Relaxed structures from a DFT study of Na on Ga's site in GaN (P63mc)

They can include metastable forms, forms that only their symmetry keeps from distorting, and reference structures, such as a clean host or a free molecule. Many lattices were held, and may come from another functional. Learned potentials proposed many of the starting structures, and made any amorphous part.

A supercell with the defect (77 Ga, 78 N and 1 Na atoms, charge +1, net moment 1 μB), relaxed in HSE06:
156
Lattice="11.1438 -2.7574 5.1846 -1.592 -8.2721 10.3692 6.3679 -5.5148 -10.3692" pbc="T T T"
N 7.958 -6.438 -8.416
Ga 6.368 -7.352 -7.778
N 9.553 -7.357 -5.821
N 12.735 -7.354 -5.833
N 6.366 -7.35 -5.822
N 4.758 -4.604 -5.845
Ga 6.366 -9.189 -5.185
Ga 4.77 -6.442 -5.192
Ga 7.965 -6.445 -5.192
Ga 11.148 -6.437 -5.193
N 6.366 -4.008 -3.34
N 6.359 -9.189 -3.231
N 9.552 -9.199 -3.231
N 12.736 -9.191 -3.234
N 15.924 -9.19 -3.235
N 4.763 -6.459 -3.235
N 7.968 -6.462 -3.235
N 11.145 -6.436 -3.235
N 3.178 -3.677 -3.235
Ga 4.772 -10.111 -2.586
Ga 7.95 -10.09 -2.587
Ga 11.147 -10.099 -2.591
Ga 14.334 -10.091 -2.592
Ga 6.365 -7.36 -2.589
Ga 9.567 -7.369 -2.592
Ga 12.735 -7.354 -2.597
Ga 15.91 -7.356 -2.616
Ga 8.027 -4.653 -2.556
Ga 4.703 -4.65 -2.557
N 6.367 -12.868 -0.635
N 4.776 -10.109 -0.631
N 7.958 -10.107 -0.634
N 11.145 -10.113 -0.64
N 14.325 -10.112 -0.639
N 3.184 -7.355 -0.635
N 6.369 -7.352 -0.637
N 9.553 -7.355 -0.641
N 12.733 -7.355 -0.641
N 4.77 -4.598 -0.632
N 7.962 -4.6 -0.63
N 11.138 -4.597 -0.642
N 3.177 -1.839 -0.63
Ga 4.775 -11.947 0.002
Ga 7.957 -11.947 0.001
Ga 11.145 -11.948 0.014
Ga 14.332 -11.949 0.008
Ga 3.184 -9.193 0.003
Ga 6.366 -9.19 0.003
Ga 9.555 -9.192 -0.004
Ga 12.734 -9.193 -0.002
Ga 4.776 -6.436 0.001
Ga 7.962 -6.439 0.004
Ga 11.142 -6.435 -0.003
Ga 14.32 -6.437 -0.011
Ga 3.18 -3.677 0.013
Ga 6.366 -3.657 0.004
Ga 9.55 -3.676 0.012
Ga 1.586 -0.919 0.005
N 7.963 -11.949 1.948
N 9.556 -9.191 1.948
N 1.597 -6.428 1.948
N 4.777 -6.43 1.948
N 9.538 -14.7 1.967
N 14.325 -11.955 1.958
N 4.778 -11.945 1.966
N 11.144 -11.95 1.961
N 3.185 -9.191 1.967
N 6.368 -9.19 1.966
N 12.734 -9.193 1.952
N 7.965 -6.434 1.952
N 11.14 -6.434 1.951
N 3.183 -3.677 1.959
N 6.364 -3.691 1.966
N 9.543 -3.674 1.959
Ga 6.38 -12.875 2.572
Ga 9.552 -12.87 2.596
Ga 12.734 -12.872 2.599
Ga 4.778 -10.109 2.583
Ga 7.972 -10.115 2.572
Ga 11.143 -10.113 2.591
Ga 14.311 -10.128 2.598
Ga 9.551 -7.356 2.591
Ga 12.718 -7.361 2.592
Ga 3.187 -7.339 2.574
Ga 6.37 -7.339 2.575
Ga 1.593 -4.591 2.593
Ga 4.775 -4.593 2.597
Ga 7.953 -4.595 2.595
Ga 11.118 -4.6 2.597
Ga 3.184 -1.838 2.595
Ga 6.366 -1.839 2.571
N 6.385 -12.878 4.526
N 9.554 -12.867 4.55
N 1.574 -10.119 4.524
N 7.978 -10.119 4.526
N 11.148 -10.11 4.543
N 9.552 -7.354 4.545
N 12.736 -7.351 4.544
N 3.184 -7.333 4.527
N 6.37 -7.334 4.527
N 1.589 -4.59 4.546
N 7.961 -4.593 4.547
N 11.142 -4.597 4.546
N 14.332 -15.625 4.553
N 12.737 -12.865 4.554
N 4.776 -10.11 4.597
N 4.774 -4.596 4.551
Ga 4.776 -11.99 5.09
Ga 3.148 -9.171 5.096
Ga 6.404 -9.171 5.098
Ga 12.731 -14.709 5.171
Ga 7.966 -11.952 5.177
Ga 11.144 -11.947 5.18
Ga 9.564 -9.19 5.177
Ga 12.736 -9.189 5.18
Ga 1.587 -6.423 5.181
Ga 4.777 -6.428 5.178
Ga 7.967 -6.424 5.179
Ga 11.144 -6.433 5.185
Ga 3.184 -3.678 5.184
Ga 6.368 -3.672 5.178
Ga 9.552 -3.676 5.181
N 2.903 -9.032 7.035
N 6.647 -9.033 7.037
N 12.73 -14.709 7.126
N 7.961 -11.949 7.137
N 11.142 -11.945 7.135
N 9.582 -9.185 7.134
N 1.572 -6.412 7.137
N 4.778 -6.436 7.138
N 7.98 -6.413 7.135
N 11.147 -6.431 7.138
Na 4.774 -10.119 7.625
Ga 9.565 -12.877 7.775
Ga 12.726 -12.876 7.754
Ga 1.506 -10.139 7.812
Ga 8.044 -10.139 7.814
Ga 11.167 -10.112 7.779
Ga -0.011 -7.348 7.782
Ga 3.168 -7.269 7.812
Ga 6.386 -7.271 7.814
Ga 9.563 -7.346 7.78
N 7.968 -10.111 9.742
N 11.147 -10.11 9.732
N 9.552 -7.352 9.732
N 3.183 -7.347 9.739
N 6.37 -7.348 9.742
N 4.776 -10.11 9.838
Ga 11.132 -11.948 10.362
Ga 3.2 -9.201 10.373
Ga 6.352 -9.201 10.376
Ga 9.556 -9.186 10.379
N 11.112 -11.943 12.318
N 6.378 -9.186 12.339
N 9.549 -9.188 12.328
Ga 7.958 -10.107 12.969
